Relaxed structures: I4/mmm Ba2ZrO4(001) on P-4m2 InGaAs2(001) [zincblende (100)]

2 cells of Ba2ZrO4(001) on 2 of InGaAs2(001), with [110] along [110]; the film is strained by −1.3% and −1.3% in the plane and +1.1% along its normal. The learned potential PET-MAD placed the film on the substrate, for up to three pairs of terminations. DFT then relaxed up to 6 Å on each side of the interface, with the rest of the substrate held and the rest of the film rigid, and the same atoms of each slab alone.

The interface (16 As, 12 Ba, 8 Ga, 8 In, 24 O and 6 Zr atoms), relaxed in r2SCAN+rVV10:
74
Lattice="4.1287 4.1287 0 -4.1287 4.1287 0 0 0 56" pbc="T T F"
Ga -2.064 6.188 7.149
As -2.066 3.893 7.181
As 2.061 4.356 7.18
In -0.003 4.122 8.871
In -0.003 8.253 8.868
As -0.003 2.058 10.489
As 0.005 6.189 10.49
Ga -2.064 2.064 11.843
Ga 2.064 2.064 11.843
As -2.064 4.129 13.206
As 2.064 4.129 13.206
In 0 0 14.807
In 0 4.129 14.807
As 0 2.064 16.409
As 0 6.193 16.409
Ga -2.064 2.064 17.772
Ga 2.064 2.064 17.772
As -2.064 4.129 19.135
As 2.064 4.129 19.135
In 0 0 20.736
In 0 4.129 20.736
As 0 2.064 22.338
As 0 6.193 22.338
Ga -2.064 2.064 23.701
Ga 2.064 2.064 23.701
As -2.062 4.129 25.057
As 2.066 4.128 25.051
In -0.003 0.005 26.646
In 0.006 4.133 26.646
As 0.203 2.066 28.308
As -0.195 6.196 28.308
Ga -2.06 2.084 29.036
O -2.055 2.094 30.94
Ba 0.026 4.168 31.117
Ba 4.09 4.163 31.111
O 2.055 2.448 31.222
O -2.183 4.226 33.056
Zr 2.068 2.173 33.18
O -0.015 2.299 33.221
O 0.021 6.174 33.189
Zr -2.061 2.172 33.266
O 2.196 4.271 33.317
Ba 0.027 0.12 35.219
Ba 0.007 4.246 35.22
O -2.076 2.285 35.326
O 2.072 2.124 35.373
O 0.011 0.125 37.863
O 0.011 4.253 37.863
Ba -2.054 2.188 37.985
Ba 2.075 2.188 37.985
Zr 0.011 0.124 39.996
O 0.01 2.189 39.995
O -2.054 4.248 39.998
O 2.075 4.248 39.998
Zr 0.011 4.253 39.996
O 0.01 6.317 39.995
Ba -2.054 2.188 42.008
Ba 2.075 2.188 42.008
O 0.011 0.124 42.13
O 0.011 4.253 42.13
O -2.058 2.196 44.626
O 2.071 2.196 44.626
Ba 0.008 0.125 44.754
Ba 0.008 4.253 44.754
Zr -2.057 2.191 46.786
O 0.007 2.184 46.783
Zr 2.072 2.191 46.786
O -2.063 4.255 46.782
O 2.066 4.255 46.782
O 0.007 6.313 46.783
Ba 0.014 0.127 48.765
Ba 0.014 4.256 48.765
O -2.062 2.193 48.865
O 2.066 2.193 48.865

The strained slab of I4/mmm Ba2ZrO4(001) alone (12 Ba, 24 O and 6 Zr atoms), relaxed in r2SCAN+rVV10:
42
Lattice="4.1287 4.1287 0 -4.1287 4.1287 0 0 0 32" pbc="T T F"
O 2.102 2.116 7.12
O -2.089 2.247 7.119
Ba 0.061 0.124 7.186
Ba 0.011 4.275 7.187
Zr -2.045 2.19 9.196
Zr 2.084 2.19 9.196
O 0.018 2.443 9.174
O -2.301 4.253 9.238
O 2.336 4.253 9.152
O 0.018 6.063 9.215
Ba 0.003 0.122 11.253
Ba 0.013 4.246 11.253
O -2.03 2.16 11.35
O 2.07 2.218 11.35
O 0.014 0.119 13.885
O 0.014 4.247 13.885
Ba -2.05 2.182 14.008
Ba 2.078 2.182 14.008
Zr 0.014 0.118 16.019
O 0.013 2.183 16.018
O -2.05 4.243 16.02
Zr 0.014 4.247 16.019
O 2.078 4.243 16.02
O 0.013 6.312 16.018
Ba -2.051 2.182 18.03
Ba 2.078 2.182 18.03
O 0.014 0.119 18.152
O 0.014 4.247 18.152
O -2.055 2.19 20.648
O 2.074 2.19 20.648
Ba 0.011 0.119 20.776
Ba 0.011 4.248 20.776
Zr -2.054 2.185 22.808
O 0.01 2.178 22.805
Zr 2.075 2.185 22.808
O -2.06 4.249 22.804
O 2.069 4.249 22.804
O 0.01 6.307 22.805
Ba 0.017 0.121 24.788
Ba 0.017 4.25 24.788
O -2.059 2.187 24.888
O 2.069 2.187 24.888

The interface (16 As, 12 Ba, 8 Ga, 8 In, 24 O and 6 Zr atoms), relaxed in r2SCAN+rVV10:
74
Lattice="4.1287 4.1287 0 -4.1287 4.1287 0 0 0 56" pbc="T T F"
In 0 0.005 7.167
As 0.001 2.473 7.417
As 0.002 5.793 7.419
Ga -2.065 2.064 8.868
Ga 2.063 2.063 8.868
As -2.076 4.127 10.266
As 2.077 4.128 10.264
In 0 0 11.863
In 0 4.129 11.863
As 0 2.064 13.464
As 0 6.193 13.464
Ga -2.064 2.064 14.827
Ga 2.064 2.064 14.827
As -2.064 4.129 16.19
As 2.064 4.129 16.19
In 0 0 17.792
In 0 4.129 17.792
As 0 2.064 19.393
As 0 6.193 19.393
Ga -2.064 2.064 20.756
Ga 2.064 2.064 20.756
As -2.064 4.129 22.119
As 2.064 4.129 22.119
In 0 0 23.721
In 0 4.129 23.721
As 0 2.077 25.314
As -0.001 6.182 25.303
Ga -2.055 6.184 26.674
Ga 2.054 6.183 26.672
As -2.424 4.125 28.106
As 2.426 4.128 28.104
In 0.001 4.059 28.824
O 0.013 3.999 30.983
Ba -2.052 6.054 31.123
Ba 2.022 6.065 31.117
O -0.02 7.778 31.197
O -0.158 1.862 33.053
O 2.048 3.755 33.212
Zr -0.001 3.924 33.242
O -2.051 4.084 33.164
Zr -0.003 8.047 33.174
O 0.167 5.955 33.305
Ba -2.063 5.971 35.218
Ba 2.093 5.973 35.219
O -0.024 3.812 35.315
O 0.008 8.102 35.356
O -2.057 5.967 37.857
O 2.072 5.967 37.857
Ba 0.007 3.902 37.979
Ba 0.007 8.031 37.979
O 0.007 1.834 39.992
O -2.058 3.903 39.989
O 2.071 3.903 39.989
Zr -2.057 5.967 39.99
O 0.007 5.963 39.992
Zr 2.072 5.967 39.99
Ba 0.007 3.902 42.002
Ba 0.007 8.031 42.002
O -2.057 5.967 42.124
O 2.072 5.967 42.124
O 0.003 3.91 44.62
O 0.003 8.039 44.62
Ba -2.06 5.968 44.748
Ba 2.069 5.968 44.748
O -0.002 1.841 46.776
O -2.061 3.898 46.777
Zr 0.004 3.905 46.78
O 2.067 3.898 46.777
O -0.002 5.969 46.776
Zr 0.004 8.034 46.78
Ba -2.054 5.97 48.759
Ba 2.075 5.97 48.759
O -0.002 3.907 48.859
O -0.002 8.035 48.859
